Relaxed surfaces of PRhPd (F-43m)

Miller indices refer to the conventional cell with roughly a = 5.6 Å. A slab's termination, or an adsorbate's site, needn't be the most stable one. Unless it was free, the lattice is the bulk crystal's, which may come from another functional.

A (111) slab (5 P, 5 Pd and 5 Rh atoms), relaxed in PBEsol with the first 5 atoms held:
15
Lattice="3.927 0 0 -1.9635 3.4009 0 0 0 28.7686" pbc="T T F"
Pd 1.963 1.134 11.98
Rh 0 2.267 13.583
P 1.963 1.134 14.384
Pd 0 0 15.186
Rh 1.963 1.134 16.789
Rh 1.963 1.134 7.37
P 0 0 7.88
Pd 0 2.267 8.814
Rh 0 0 10.367
P 0 2.267 11.157
P 0 0 17.604
Pd 0 2.267 18.409
Rh 0 0 19.995
P 0 2.267 20.804
Pd 1.963 1.134 21.442

A (110) slab (8 P, 8 Pd and 8 Rh atoms), relaxed in PBEsol:
24
Lattice="3.927 0 0 0 5.5536 0 0 0 28.0844" pbc="T T F"
P 0 0.071 7.182
Pd 1.963 4.238 7.217
Rh 1.963 1.342 7.331
P 1.963 2.803 9.078
Rh 0 4.162 9.138
Pd 0 1.404 9.208
Rh 1.963 1.375 11.131
Pd 1.963 4.146 11.099
P 0 5.533 11.088
Pd 0 1.36 13.076
P 1.963 2.751 13.057
Rh 0 4.138 13.063
Rh 1.963 1.361 15.021
Pd 1.963 4.137 15.008
P 0 5.528 15.027
Pd 0 1.369 16.986
P 1.963 2.756 16.997
Rh 0 4.151 16.954
Rh 1.963 1.385 18.946
Pd 1.963 4.181 18.876
P 0 0.027 19.006
Rh 0 4.118 20.753
Pd 0 1.461 20.868
P 1.963 2.848 20.903

A (100) slab (12 P, 12 Pd and 12 Rh atoms), relaxed in PBEsol:
36
Lattice="5.5536 0 0 0 5.5536 0 0 0 31.0008" pbc="T T F"
P 0 0 7.415
Pd 4.095 1.459 8.495
Pd 1.459 4.095 8.495
Rh 1.316 1.316 8.657
Rh 4.238 4.238 8.657
P 2.777 0 9.856
P 0 2.777 9.856
Rh 4.163 1.391 11.318
Rh 1.391 4.163 11.318
Pd 1.388 1.388 11.375
Pd 4.166 4.166 11.375
P 0 0 12.703
P 2.777 2.777 12.699
Rh 1.387 1.387 14.131
Pd 4.164 1.39 14.102
Pd 1.39 4.164 14.102
Rh 4.167 4.167 14.131
P 2.777 0 15.5
P 0 2.777 15.5
Pd 1.387 1.387 16.899
Rh 4.164 1.39 16.87
Rh 1.39 4.164 16.87
Pd 4.167 4.167 16.899
P 0 0 18.302
P 2.777 2.777 18.297
Pd 4.165 1.389 19.625
Pd 1.389 4.165 19.625
Rh 1.386 1.386 19.683
Rh 4.168 4.168 19.683
P 2.777 0 21.144
P 0 2.777 21.144
Rh 4.093 1.461 22.344
Rh 1.461 4.093 22.344
Pd 1.318 1.318 22.506
Pd 4.236 4.236 22.506
P 2.777 2.777 23.585

A (331) slab (10 P, 10 Pd and 10 Rh atoms), relaxed in PBEsol with the first 12 atoms held:
30
Lattice="3.927 0 0 1.9635 8.5587 0 0 0 26.4438" pbc="T T F"
Rh 1.963 2.252 10.992
P 3.927 0.901 11.311
Pd 3.927 8.108 11.629
Rh 3.927 5.405 12.266
P 1.963 4.054 12.585
Pd 3.927 2.703 12.903
Rh 0 0 13.54
P 3.927 7.207 13.859
Pd 1.963 5.856 14.177
Rh 1.963 3.153 14.814
P 3.927 1.802 15.133
Pd 1.963 0.45 15.452
Rh 1.963 1.284 7.383
P 3.927 0.022 7.514
Pd 3.927 7.222 7.856
Rh 3.927 4.42 8.604
P 1.963 3.167 8.687
Pd 3.927 1.781 9.151
Rh 1.963 7.618 9.746
P 3.927 6.28 9.983
Pd 1.963 4.948 10.398
Rh 3.927 6.316 16.083
P 1.964 5.011 16.431
Pd 3.927 3.634 16.646
Rh 3.927 0.951 17.34
P 3.927 8.166 17.699
Pd 1.964 6.874 17.921
Rh 1.964 4.037 18.479
P 3.927 2.83 18.91
Pd 1.963 1.464 19.114
